Relaxed structures from a DFT study of one Ni atom on free-standing monolayer 1H-MoSe2 with one Se vacancy in the upper face

They can include metastable forms and reference structures, such as a clean host or a free molecule. Learned potentials proposed many of the starting structures, and made any amorphous part.

A slab (Mo27NiSe53, net moment 2 μB), relaxed in r2SCAN+rVV10:
81
Lattice="14.8664 8.5831 0 -14.8664 8.5831 0 0 0 17" pbc="T T F"
Ni -0.001 15.196 6.289
Se -0.001 0.108 7.114
Se -1.754 14.242 7.217
Se 1.752 14.242 7.216
Se -1.679 2.857 7.316
Se 1.678 2.858 7.316
Se -11.555 8.617 7.295
Se 11.553 8.617 7.295
Se -0.001 11.426 7.346
Se -4.964 2.871 7.376
Se 4.962 2.871 7.376
Se -9.875 5.721 7.354
Se -6.598 5.724 7.393
Se -3.308 5.721 7.387
Se -0.001 5.723 7.367
Se 3.306 5.721 7.387
Se 6.596 5.724 7.393
Se 9.873 5.721 7.354
Se -8.253 8.589 7.382
Se -4.959 8.577 7.4
Se -1.658 8.575 7.387
Se 1.656 8.575 7.387
Se 4.957 8.578 7.4
Se 8.251 8.589 7.382
Se -6.613 11.441 7.389
Se -3.316 11.421 7.371
Se 3.314 11.421 7.372
Se 6.611 11.441 7.389
Mo 0 15.366 8.831
Mo -11.572 6.712 8.949
Mo 11.57 6.712 8.948
Mo -13.29 9.484 8.894
Mo 13.287 9.483 8.894
Mo -6.606 3.815 9.048
Mo -3.296 3.796 9.025
Mo -0.001 3.77 8.977
Mo 3.294 3.796 9.025
Mo 6.604 3.815 9.048
Mo -8.26 6.68 9.038
Mo -1.65 6.662 9.04
Mo 1.648 6.662 9.04
Mo 8.259 6.68 9.038
Mo -9.934 9.542 9.014
Mo -3.304 9.537 9.049
Mo -0.001 9.539 9.03
Mo 3.302 9.537 9.049
Mo 9.932 9.541 9.014
Mo -4.95 12.406 9.028
Mo -1.637 12.403 8.991
Mo 1.635 12.403 8.991
Mo 4.948 12.406 9.028
Mo -4.951 6.67 9.057
Mo 4.949 6.67 9.057
Mo -6.613 9.538 9.052
Mo 6.611 9.538 9.052
Se -1.596 2.746 10.622
Se 1.594 2.747 10.622
Se -11.681 8.58 10.612
Se 11.679 8.58 10.612
Se -1.574 14.426 10.552
Se 1.572 14.426 10.553
Se -6.616 5.723 10.707
Se -3.288 5.694 10.701
Se -0.001 5.663 10.672
Se 3.286 5.694 10.701
Se 6.614 5.723 10.707
Se -9.959 5.751 10.66
Se 9.958 5.751 10.66
Se -8.293 8.589 10.694
Se -4.955 8.585 10.711
Se -1.644 8.577 10.697
Se 1.642 8.577 10.697
Se 4.953 8.585 10.712
Se 8.291 8.588 10.694
Se -9.93 11.431 10.691
Se 9.928 11.431 10.691
Se -6.597 11.455 10.7
Se -3.279 11.477 10.681
Se -0.001 11.474 10.666
Se 3.278 11.477 10.681
Se 6.595 11.455 10.7

A slab (Mo27NiSe53, net moment 2 μB), relaxed in r2SCAN+rVV10:
81
Lattice="14.8664 8.5831 0 -14.8664 8.5831 0 0 0 17" pbc="T T F"
Ni -0.001 1.963 6.533
Se -0.001 16.968 6.762
Se -1.891 2.916 6.882
Se 1.888 2.917 6.882
Se -0.001 5.775 7.036
Se -11.518 8.572 6.986
Se 11.516 8.572 6.986
Se -6.621 5.729 7.145
Se 6.619 5.729 7.145
Se -3.347 5.761 7.107
Se 3.345 5.761 7.107
Se -8.245 8.585 7.131
Se -1.663 8.601 7.127
Se 1.66 8.601 7.127
Se 8.243 8.585 7.131
Se -6.592 11.444 7.149
Se -3.305 11.436 7.138
Se -0.001 11.43 7.123
Se 3.303 11.436 7.137
Se 6.59 11.444 7.149
Se -9.843 11.455 7.113
Se 9.841 11.455 7.113
Se -4.969 14.291 7.112
Se -1.642 14.255 7.05
Se 1.639 14.255 7.05
Se 4.967 14.291 7.111
Se -4.966 8.594 7.154
Se 4.964 8.594 7.155
Mo -13.264 9.469 8.51
Mo 13.262 9.469 8.51
Mo -0.001 3.792 8.575
Mo -0.001 15.328 8.626
Mo -3.339 3.82 8.734
Mo 3.337 3.82 8.734
Mo -1.656 6.667 8.747
Mo 1.654 6.667 8.747
Mo -9.938 9.536 8.744
Mo 9.936 9.535 8.744
Mo -3.267 15.276 8.697
Mo 3.265 15.276 8.697
Mo -8.277 6.684 8.791
Mo -4.967 6.681 8.801
Mo 4.965 6.681 8.801
Mo 8.275 6.684 8.791
Mo -6.616 9.543 8.811
Mo -3.304 9.541 8.805
Mo -0.001 9.535 8.787
Mo 3.302 9.541 8.805
Mo 6.614 9.543 8.811
Mo -8.24 12.403 8.802
Mo -4.94 12.404 8.798
Mo -1.64 12.403 8.772
Mo 1.638 12.403 8.772
Mo 4.938 12.405 8.797
Mo 8.238 12.403 8.802
Se -1.579 2.748 10.216
Se 1.576 2.748 10.216
Se -0.001 5.631 10.342
Se -11.728 8.601 10.316
Se 11.726 8.601 10.317
Se -4.936 2.849 10.423
Se 4.934 2.849 10.423
Se -3.286 5.694 10.422
Se 3.284 5.694 10.422
Se -9.977 5.762 10.415
Se 9.975 5.762 10.416
Se -8.312 8.594 10.442
Se -1.644 8.553 10.438
Se 1.643 8.553 10.438
Se 8.31 8.594 10.442
Se -0.001 11.453 10.443
Se -1.589 14.412 10.357
Se 1.586 14.412 10.357
Se -6.627 5.731 10.459
Se 6.625 5.731 10.459
Se -4.959 8.585 10.467
Se 4.957 8.585 10.467
Se -6.594 11.456 10.466
Se -3.281 11.465 10.455
Se 3.279 11.466 10.455
Se 6.592 11.456 10.466

A slab (Mo27NiSe53, net moment 2 μB), relaxed in r2SCAN+rVV10:
81
Lattice="14.8664 8.5831 0 -14.8664 8.5831 0 0 0 17" pbc="T T F"
Ni -13.169 7.602 6.532
Se -0.173 0.099 6.763
Se -11.398 8.761 6.883
Se 1.579 14.072 6.882
Se 1.663 2.906 6.987
Se -9.866 5.696 7.037
Se -1.686 14.271 6.987
Se -4.97 2.868 7.124
Se -1.703 2.876 7.051
Se 4.997 2.915 7.113
Se -6.589 5.722 7.127
Se -3.313 5.727 7.138
Se -0.008 5.741 7.112
Se 3.311 5.734 7.131
Se 6.613 5.736 7.15
Se 9.89 5.718 7.112
Se -8.206 8.601 7.107
Se -1.662 8.57 7.15
Se 1.65 8.569 7.146
Se 8.25 8.588 7.138
Se 11.523 8.619 7.051
Se -3.311 11.43 7.131
Se -0.027 11.379 7.113
Se 3.314 11.388 7.107
Se 6.616 11.427 7.127
Se -6.597 11.452 7.146
Se -4.943 8.586 7.155
Se 4.959 8.57 7.155
Mo 1.566 0.946 8.51
Mo -0.036 15.336 8.51
Mo -1.593 0.919 8.627
Mo -11.584 6.687 8.575
Mo -0.006 3.774 8.698
Mo 3.288 3.793 8.745
Mo -8.267 6.683 8.748
Mo 11.595 6.7 8.698
Mo -9.891 9.565 8.734
Mo -1.642 12.421 8.745
Mo 1.637 12.366 8.734
Mo 4.945 12.4 8.748
Mo -6.611 3.816 8.788
Mo -3.308 3.801 8.772
Mo 6.62 3.83 8.802
Mo -4.955 6.673 8.805
Mo -1.656 6.659 8.798
Mo 1.648 6.657 8.791
Mo 4.955 6.666 8.812
Mo 8.271 6.687 8.798
Mo -6.599 9.544 8.802
Mo -3.296 9.541 8.812
Mo -0.008 9.517 8.802
Mo 3.301 9.525 8.802
Mo 6.609 9.536 8.805
Mo 9.92 9.546 8.772
Mo -4.942 12.409 8.791
Se -11.7 8.576 10.216
Se 1.589 14.427 10.216
Se 1.583 2.71 10.317
Se -9.992 5.768 10.342
Se -1.556 14.439 10.317
Se -1.593 2.752 10.357
Se 4.933 2.849 10.423
Se -4.95 2.857 10.443
Se 0 5.646 10.416
Se -6.639 5.73 10.438
Se 3.285 5.672 10.442
Se 9.976 5.759 10.416
Se -8.295 8.581 10.423
Se 11.686 8.586 10.357
Se -3.27 11.484 10.442
Se -0.002 11.468 10.423
Se 3.287 11.475 10.423
Se 6.583 11.467 10.438
Se -3.299 5.691 10.455
Se 6.623 5.728 10.467
Se -4.955 8.585 10.467
Se -1.65 8.565 10.467
Se 1.648 8.563 10.46
Se 4.954 8.581 10.468
Se 8.288 8.593 10.455
Se -6.593 11.456 10.46

A slab (Mo27NiSe53, net moment 2 μB), relaxed in r2SCAN+rVV10:
81
Lattice="14.8664 8.5831 0 -14.8664 8.5831 0 0 0 17" pbc="T T F"
Se -0.001 0 6.779
Se -1.665 2.868 6.829
Se 1.663 2.869 6.826
Se -11.551 8.591 6.826
Se 11.55 8.591 6.829
Se -1.655 14.291 6.827
Se 1.651 14.291 6.825
Se -4.958 2.862 6.896
Se 4.956 2.861 6.895
Se -6.606 5.722 6.904
Se -3.308 5.723 6.899
Se -0.001 5.729 6.89
Se 3.306 5.724 6.897
Se 6.604 5.722 6.902
Se 9.905 5.719 6.889
Se -8.258 8.584 6.897
Se -4.957 8.582 6.913
Se -1.655 8.585 6.904
Se 1.653 8.585 6.903
Se 4.955 8.583 6.912
Se 8.255 8.584 6.899
Se -6.609 11.44 6.903
Se -3.305 11.44 6.898
Se -0.002 11.443 6.896
Se 3.302 11.44 6.898
Se 6.607 11.441 6.903
Se 4.959 14.301 6.888
Mo -1.628 0.94 8.446
Mo 1.629 0.941 8.442
Mo -0.001 15.285 8.442
Mo -3.289 3.802 8.54
Mo -0.001 3.781 8.508
Mo 3.287 3.802 8.538
Mo -11.594 6.693 8.506
Mo 11.59 6.693 8.508
Mo -9.931 9.528 8.539
Mo 9.929 9.53 8.54
Mo -1.651 12.418 8.539
Mo 1.647 12.419 8.539
Mo 6.605 3.814 8.558
Mo -8.265 6.679 8.554
Mo -4.955 6.669 8.566
Mo -1.654 6.67 8.555
Mo 1.652 6.671 8.554
Mo 4.954 6.67 8.564
Mo 8.262 6.678 8.554
Mo -6.615 9.537 8.565
Mo -3.302 9.541 8.565
Mo 0 9.538 8.559
Mo 3.299 9.54 8.565
Mo 6.612 9.538 8.565
Mo -4.952 12.399 8.554
Mo 4.95 12.399 8.554
Mo 8.258 12.396 8.56
Ni 0.005 17.161 10.059
Se -1.607 2.784 10.164
Se 1.607 2.785 10.163
Se -4.941 2.852 10.202
Se 4.938 2.851 10.2
Se -9.946 5.741 10.189
Se -6.616 5.721 10.218
Se -3.294 5.701 10.213
Se 0 5.685 10.19
Se 3.293 5.701 10.211
Se 6.613 5.721 10.218
Se 9.943 5.741 10.19
Se -11.655 8.582 10.164
Se -8.285 8.584 10.212
Se -4.957 8.582 10.221
Se -1.649 8.578 10.218
Se 1.648 8.578 10.218
Se 4.955 8.582 10.221
Se 8.282 8.584 10.212
Se 11.651 8.583 10.165
Se -6.606 11.449 10.218
Se 6.603 11.449 10.218
Se -3.292 11.464 10.212
Se -0.001 11.464 10.201
Se 3.289 11.464 10.211
Se -1.609 14.384 10.163
Se 1.606 14.385 10.164

A slab (Mo27NiSe53, net moment 2 μB), relaxed in r2SCAN+rVV10:
81
Lattice="14.8664 8.5831 0 -14.8664 8.5831 0 0 0 17" pbc="T T F"
Se -1.849 2.951 6.698
Se 1.846 2.955 6.698
Se -0.001 16.992 6.657
Se -11.41 8.51 6.801
Se 11.407 8.509 6.801
Se -0.001 5.906 6.87
Se -1.656 14.251 6.921
Se 1.654 14.251 6.921
Se -6.601 5.721 7.009
Se 6.599 5.721 7.009
Se -3.329 5.779 6.973
Se 3.327 5.78 6.973
Se -8.21 8.569 6.995
Se -4.951 8.599 7.022
Se -1.665 8.638 7.011
Se 1.663 8.638 7.011
Se 4.948 8.599 7.022
Se 8.207 8.569 6.995
Se -9.854 11.437 6.963
Se -6.598 11.432 7.012
Se -3.31 11.442 7.012
Se -0.001 11.445 7.005
Se 3.308 11.442 7.012
Se 6.596 11.432 7.012
Se 9.852 11.437 6.963
Se -4.995 14.266 6.981
Se 4.993 14.266 6.981
Ni 0 1.934 7.511
Mo 0 4.013 8.442
Mo -13.065 9.355 8.365
Mo 13.062 9.356 8.364
Mo -0.001 15.305 8.486
Mo -3.336 3.824 8.568
Mo 3.334 3.824 8.568
Mo -1.643 6.702 8.627
Mo 1.641 6.702 8.627
Mo -9.914 9.507 8.603
Mo 9.911 9.507 8.603
Mo -1.65 12.412 8.649
Mo 1.647 12.412 8.65
Mo -3.3 15.258 8.57
Mo 3.298 15.258 8.57
Mo -8.256 6.67 8.657
Mo -4.954 6.686 8.667
Mo 4.952 6.686 8.668
Mo 8.254 6.67 8.657
Mo -6.602 9.537 8.679
Mo 6.6 9.537 8.679
Mo -3.309 9.556 8.685
Mo -0.001 9.559 8.674
Mo 3.307 9.556 8.685
Mo -8.254 12.387 8.658
Mo -4.957 12.393 8.669
Mo 4.955 12.393 8.669
Mo 8.252 12.387 8.658
Se -1.586 2.748 10.018
Se 1.585 2.747 10.018
Se -11.641 8.558 10.241
Se 11.639 8.559 10.241
Se -1.59 14.42 10.229
Se 1.588 14.42 10.229
Se -4.916 2.842 10.268
Se 4.913 2.842 10.268
Se -9.948 5.742 10.289
Se -6.607 5.715 10.32
Se -3.281 5.683 10.278
Se -0.001 5.719 10.288
Se 3.279 5.683 10.278
Se 6.605 5.715 10.321
Se 9.946 5.742 10.289
Se -8.288 8.582 10.307
Se -4.954 8.581 10.343
Se -1.651 8.583 10.323
Se 1.649 8.583 10.323
Se 4.952 8.582 10.343
Se 8.285 8.582 10.307
Se -6.612 11.448 10.333
Se 6.61 11.448 10.333
Se -3.291 11.477 10.334
Se -0.001 11.475 10.323
Se 3.289 11.477 10.335
